Relaxed crystal structures

ZrTiCr2Ge2 (Pmc21), relaxed in r2SCAN:
{"group": "Pmc2_1", "cell": {"a": 3.686, "b": 7.93, "c": 6.681}, "sites": [["Zr", "2a", 0, 0.4162, 0.03], ["Ti", "2b", 0.5, 0.0774, 0.9564], ["Cr", "2a", 0, 0.8102, 0.1175], ["Cr", "2b", 0.5, 0.6948, 0.8607], ["Ge", "2a", 0, 0.8948, 0.7459], ["Ge", "2b", 0.5, 0.6175, 0.2345]]}

Zr3Ti3MnSb2 (P-62m), relaxed in r2SCAN:
{"group": "P-62m", "cell": {"a": 7.392, "c": 3.78}, "sites": [["Ti", "3f", 0.232, 0, 0], ["Zr", "3g", 0.6028, 0, 0.5], ["Mn", "1b", 0, 0, 0.5], ["Sb", "2c", "1/3", "2/3", 0]]}

ZrTiCr2As2 (Pmc21), relaxed in r2SCAN:
{"group": "Pmc2_1", "cell": {"a": 3.787, "b": 7.776, "c": 6.503}, "sites": [["Zr", "2a", 0, 0.4196, 0.03], ["Ti", "2b", 0.5, 0.0743, 0.965], ["Cr", "2a", 0, 0.8086, 0.1269], ["Cr", "2b", 0.5, 0.6982, 0.8588], ["As", "2a", 0, 0.8929, 0.7521], ["As", "2b", 0.5, 0.6194, 0.2356]]}

ZrTiCr2SnGe (Pmc21), relaxed in r2SCAN:
{"group": "Pmc2_1", "cell": {"a": 3.832, "b": 8.134, "c": 6.908}, "sites": [["Zr", "2a", 0, 0.4067, 0.025], ["Ti", "2b", 0.5, 0.0693, 0.9494], ["Cr", "2a", 0, 0.8205, 0.0864], ["Cr", "2b", 0.5, 0.7054, 0.8361], ["Ge", "2a", 0, 0.8978, 0.7267], ["Sn", "2b", 0.5, 0.6222, 0.2206]]}

ZrTiCr2Ge2 (P21/m), relaxed in r2SCAN:
{"group": "P2_1/m", "cell": {"a": 6.657, "b": 3.692, "c": 7.935, "beta": 89.51}, "sites": [["Zr", "2e", 0.0388, 0.25, 0.672], ["Ti", "2e", 0.5367, 0.25, 0.8326], ["Cr", "2e", 0.1299, 0.25, 0.0575], ["Cr", "2e", 0.6291, 0.25, 0.4431], ["Ge", "2e", 0.7442, 0.25, 0.1338], ["Ge", "2e", 0.2645, 0.25, 0.3558]]}

ZrTiVMnGe2 (Pmc21), relaxed in r2SCAN:
{"group": "Pmc2_1", "cell": {"a": 3.622, "b": 7.974, "c": 6.716}, "sites": [["Zr", "2a", 0, 0.4147, 0.03], ["Ti", "2b", 0.5, 0.0782, 0.9516], ["Mn", "2a", 0, 0.8116, 0.1105], ["V", "2b", 0.5, 0.6951, 0.8532], ["Ge", "2a", 0, 0.8979, 0.7418], ["Ge", "2b", 0.5, 0.6209, 0.2303]]}

ZrTiVCrGe2 (P21/m), relaxed in r2SCAN:
{"group": "P2_1/m", "cell": {"a": 6.722, "b": 3.588, "c": 8.031, "beta": 89.14}, "sites": [["Zr", "2e", 0.05, 0.25, 0.6687], ["Ti", "2e", 0.5422, 0.25, 0.8334], ["Cr", "2e", 0.1268, 0.25, 0.0578], ["V", "2e", 0.6234, 0.25, 0.4433], ["Ge", "2e", 0.741, 0.25, 0.1334], ["Ge", "2e", 0.2595, 0.25, 0.3543]]}

Zr3Ti3Cr6Ge5Si (P-62m), relaxed in r2SCAN:
{"group": "P-62m", "cell": {"a": 6.72, "c": 7.261}, "sites": [["Zr", "3f", 0.5874, 0, 0], ["Ti", "3g", 0.5959, 0, 0.5], ["Cr", "6i", 0.2447, 0, 0.264], ["Ge", "4h", "1/3", "2/3", 0.2621], ["Ge", "1a", 0, 0, 0], ["Si", "1b", 0, 0, 0.5]]}

ZrTiCr2Ge2 (I4mm), relaxed in r2SCAN:
{"group": "I4mm", "cell": {"a": 3.726, "c": 14.141}, "sites": [["Cr", "4b", 0, 0.5, 0], ["Ge", "2a", 0, 0, 0.1317], ["Ge", "2a", 0, 0, 0.871], ["Zr", "2a", 0, 0, 0.68], ["Ti", "2a", 0, 0, 0.3252]]}

ZrTiCr2Ge2 (P4/nmm), relaxed in r2SCAN:
{"group": "P4/nmm", "origin": 2, "cell": {"a": 3.726, "c": 14.109}, "sites": [["Cr", "4f", 0.75, 0.25, 0.2573], ["Ge", "2c", 0.25, 0.25, 0.127], ["Ge", "2c", 0.25, 0.25, 0.3885], ["Zr", "2c", 0.25, 0.25, 0.9266], ["Ti", "2c", 0.25, 0.25, 0.5723]]}

ZrTiCr2Ge2 (Pmn21), relaxed in r2SCAN:
{"group": "Pmn2_1", "cell": {"a": 3.686, "b": 6.671, "c": 7.942}, "sites": [["Zr", "2a", 0, 0.7847, 0.669], ["Ti", "2a", 0, 0.2883, 0.8302], ["Cr", "2a", 0, 0.8816, 0.0565], ["Cr", "2a", 0, 0.3779, 0.4418], ["Ge", "2a", 0, 0.515, 0.1407], ["Ge", "2a", 0, 0.9966, 0.361]]}
